Relaxed structures: PbTiO3/K0.5Na0.5SbO3 on Ba0.5Pb0.5TiO3(001)

Each layer is strained to the substrate's lattice, and an alloy is one ordered cell. In a superlattice, the layers' middles were held while the interfaces relaxed.

Bulk K0.5Na0.5SbO3, strained in its (001) plane, started from a⁻a⁻c⁺ tilts (K0.5Na0.5SbO3), relaxed in r2SCAN:
{"group": "P2_1/m", "cell": {"a": 5.606, "b": 7.798, "c": 5.606, "beta": 90.0}, "sites": [["K", "2e", 0.4951, 0.25, 0.0052], ["Na", "2e", 0.0089, 0.75, 0.4906], ["O", "2e", 0.0295, 0.75, 0.0494], ["O", "2e", 0.4498, 0.75, 0.4712], ["O", "4f", 0.2224, 0.037, 0.2776], ["O", "4f", 0.2697, 0.0005, 0.7697], ["Sb", "2a", 0, 0, 0], ["Sb", "2d", 0.5, 0, 0.5]]}

Bulk K0.5Na0.5SbO3, strained in its (001) plane, started from a⁻a⁻c⁻ tilts (K0.5Na0.5SbO3), relaxed in r2SCAN:
{"group": "Pmma", "cell": {"a": 7.781, "b": 5.606, "c": 5.606}, "sites": [["K", "2e", 0.25, 0, 0.5001], ["Na", "2f", 0.25, 0.5, 0.9948], ["O", "2e", 0.25, 0, 0.0464], ["O", "2f", 0.25, 0.5, 0.4324], ["O", "8l", 0.0297, 0.2549, 0.7546], ["Sb", "2a", 0, 0, 0], ["Sb", "2d", 0, 0.5, 0.5]]}

A superlattice of the two layers (5 K, 6 Na, 72 O, 13 Pb, 11 Sb and 13 Ti atoms), relaxed in r2SCAN:
120
Lattice="5.606 0 0 0 5.606 0 0 0 46.8449" pbc="T T T"
O 1.365 4.168 -0.003
Sb 0.015 5.605 0.039
Ti 2.876 2.825 0.091
O 4.218 4.167 0.15
K 2.815 0 1.927
O 0.11 0.262 1.979
O 2.656 2.686 1.958
Na 0.101 2.766 1.989
O 4.366 4.054 3.64
Sb 5.602 0.002 3.919
O 4.091 1.287 3.936
Sb 2.811 2.807 3.907
O 1.51 4.317 3.876
O 1.242 1.564 4.166
K 2.77 0.027 5.849
Na 5.553 2.852 5.846
O 3.072 2.973 5.855
O 5.452 5.321 5.86
O 1.247 1.556 7.51
Sb 0 0 7.798
O 4.094 1.291 7.802
Sb 2.803 2.803 7.798
O 1.512 4.315 7.795
O 4.359 4.05 8.087
O 0.165 0.277 9.748
O 2.522 2.642 9.748
Na 0.05 2.75 9.748
K 2.831 5.577 9.748
O 4.359 4.05 11.409
Sb 0 0 11.698
O 4.094 1.291 11.694
Sb 2.803 2.803 11.698
O 1.512 4.315 11.701
O 1.247 1.556 11.986
K 2.775 0.029 13.647
Na 5.556 2.856 13.647
O 3.084 2.964 13.647
O 5.441 5.329 13.647
O 1.249 1.555 15.305
Sb 0 0.001 15.591
O 4.1 1.302 15.605
Sb 2.802 2.806 15.592
O 1.505 4.312 15.586
O 4.354 4.057 15.879
O 0.172 0.28 17.538
Na 0.051 2.74 17.5
O 2.508 2.66 17.541
K 2.833 5.576 17.529
O 4.403 4.018 19.181
O 4.046 1.24 19.496
Sb 2.816 2.796 19.488
O 1.586 4.386 19.542
Sb 0.002 5.603 19.483
O 1.235 1.581 19.767
O 3.025 2.995 21.418
O 5.454 5.463 21.417
Na 5.553 2.719 21.577
Pb 2.794 5.503 21.601
O 1.389 1.493 23.259
O 4.202 1.457 23.431
Ti 2.795 2.661 23.392
O 1.43 4.294 23.36
Ti 5.596 5.469 23.394
O 4.2 4.279 23.525
O 0.11 0.126 25.34
Pb 5.598 2.56 25.304
O 2.703 2.87 25.338
Pb 2.784 5.349 25.359
O 4.226 1.477 27.241
O 4.194 4.277 27.22
Ti 2.806 2.654 27.306
Ti 5.598 5.468 27.303
O 1.396 1.472 27.399
O 1.415 4.279 27.371
O 5.489 0.068 29.257
Pb 0.003 2.622 29.254
O 2.924 2.884 29.258
Pb 2.789 5.423 29.264
O 1.399 1.404 31.113
O 1.404 4.207 31.113
Ti 0 0 31.215
Ti 2.803 2.803 31.215
O 4.202 1.399 31.316
O 4.207 4.202 31.316
O 0.137 0 33.168
O 2.666 2.803 33.168
Pb 5.595 2.802 33.168
Pb 2.814 5.605 33.168
O 4.202 1.399 35.021
O 4.207 4.202 35.021
Ti 0 0 35.122
Ti 2.803 2.803 35.122
O 1.399 1.404 35.224
O 1.404 4.207 35.224
Pb 2.792 0.001 37.076
O 5.469 0 37.076
Pb 0.011 2.804 37.076
O 2.94 2.803 37.076
O 1.335 1.396 38.934
Ti 0.102 0.015 39.005
Ti 2.928 2.816 39.04
O 1.324 4.185 38.971
O 4.138 1.382 39.084
O 4.139 4.208 39.102
O 5.569 0.021 40.99
Pb 3.037 0.071 40.982
O 2.639 2.741 40.985
Pb 0.235 2.846 40.99
Ti 0.123 0.005 42.908
O 4.112 1.364 42.933
O 1.32 4.175 42.939
O 4.136 4.208 42.851
O 1.322 1.386 43.025
Ti 2.944 2.842 42.971
Pb 2.927 0.107 44.859
Pb 0.234 2.831 44.924
O 2.777 2.847 44.902
O 5.447 5.495 44.906
O 1.377 1.397 46.666
O 4.165 1.373 46.799
